Relaxed surfaces of BZr5N4 (R-3m)

Miller indices refer to the conventional cell with roughly a = 3.3 Å, c = 40.2 Å. A slab's termination, or an adsorbate's site, needn't be the most stable one. Unless it was free, the lattice is the bulk crystal's, which may come from another functional.

A (1 0 -1 10) slab (5 B, 20 N and 25 Zr atoms), relaxed in r2SCAN:
50
Lattice="3.2913 0 0 0 16.4309 0 0 0 24.4646" pbc="T T F"
B 0 9.799 7.331
Zr 1.646 11.616 7.544
N 0 3.249 7.609
N 0 6.404 7.622
Zr 1.646 8.056 7.638
N 0 13.328 7.552
N 0 0.047 7.664
Zr 1.646 14.883 7.73
Zr 1.646 1.677 7.813
Zr 1.646 4.827 7.775
B 1.646 11.498 9.813
N 1.646 14.884 9.837
N 1.646 4.909 9.941
Zr 0 6.509 9.919
N 1.646 8.107 9.858
Zr 0 9.827 9.864
Zr 0 13.179 9.906
Zr 0 0.074 10
N 1.646 1.645 9.987
Zr 0 3.268 9.978
Zr 1.646 4.919 12.232
N 0 6.55 12.184
Zr 1.646 8.15 12.185
N 0 9.743 12.164
Zr 1.646 11.435 12.219
B 0 13.134 12.232
Zr 1.646 14.834 12.246
N 0 0.095 12.301
Zr 1.646 1.688 12.28
N 0 3.288 12.28
Zr 0 3.329 14.546
N 1.646 4.93 14.524
Zr 0 6.57 14.487
N 1.646 8.193 14.478
Zr 0 9.764 14.464
Zr 0 0.011 14.601
N 1.646 1.731 14.607
N 1.646 11.385 14.628
Zr 0 13.09 14.559
B 1.646 14.771 14.652
Zr 1.646 5.011 16.69
Zr 1.646 8.161 16.651
Zr 1.646 11.386 16.735
Zr 1.646 1.782 16.827
N 0 3.434 16.843
N 0 9.791 16.8
N 0 6.589 16.855
N 0 12.941 16.913
Zr 1.646 14.653 16.92
B 0 0.039 17.133

A (10-17) slab (8 B, 32 N and 40 Zr atoms), relaxed in r2SCAN:
80
Lattice="3.2913 0 0 0 29.9289 0 0 0 25.2134" pbc="T T F"
Zr 0 18.207 7.784
N 1.646 19.669 7.825
N 0 4.949 8.012
Zr 1.646 6.213 8.145
N 0 7.849 8.348
Zr 0 21.213 8.254
N 1.646 22.767 8.328
Zr 1.646 9.437 8.588
B 0 11.158 8.551
Zr 0 24.376 8.588
B 1.646 26.126 8.55
Zr 1.646 12.879 9.036
Zr 0 27.85 9.022
N 0 14.532 9.27
N 1.646 29.511 9.282
Zr 1.646 15.989 9.589
Zr 0 1.055 9.704
N 1.646 2.628 9.883
Zr 0 4.201 9.93
N 0 17.663 9.862
Zr 1.646 19.272 10.154
N 1.646 5.897 10.289
N 0 20.924 10.37
Zr 0 7.538 10.581
Zr 1.646 22.504 10.64
N 0 24.08 10.747
N 1.646 9.095 10.783
Zr 0 10.781 11.077
Zr 1.646 25.746 11.056
B 1.646 12.437 11.275
B 0 27.404 11.264
Zr 0 14.095 11.603
Zr 1.646 29.036 11.613
N 0 0.794 11.814
N 1.646 15.787 11.829
Zr 0 17.357 12.091
Zr 1.646 2.382 12.177
N 0 3.961 12.267
N 1.646 18.956 12.429
Zr 1.646 5.545 12.594
Zr 0 20.584 12.62
N 0 7.173 12.785
N 1.646 22.167 12.947
Zr 0 23.747 13.036
Zr 1.646 8.772 13.122
N 0 10.342 13.384
N 1.646 25.334 13.4
Zr 1.646 12.033 13.61
Zr 0 27.021 13.601
B 0 13.691 13.938
B 1.646 28.654 13.949
Zr 1.646 15.348 14.137
Zr 0 0.383 14.158
N 0 17.034 14.431
N 1.646 2.048 14.467
Zr 0 3.625 14.573
Zr 1.646 18.59 14.632
N 1.646 5.205 14.844
N 0 20.232 14.924
Zr 0 6.856 15.059
Zr 1.646 21.927 15.283
N 0 23.5 15.33
N 1.646 8.465 15.351
Zr 1.646 25.073 15.51
Zr 0 10.14 15.625
N 1.646 11.596 15.943
N 0 26.547 15.932
Zr 0 13.25 16.178
Zr 1.646 28.208 16.192
Zr 1.646 1.753 16.626
Zr 0 16.692 16.625
B 0 0.003 16.663
B 1.646 14.97 16.662
N 0 3.362 16.885
N 1.646 18.279 16.866
Zr 1.646 4.915 16.959
Zr 0 19.915 17.068
N 1.646 21.18 17.202
N 0 6.459 17.388
Zr 1.646 7.921 17.429
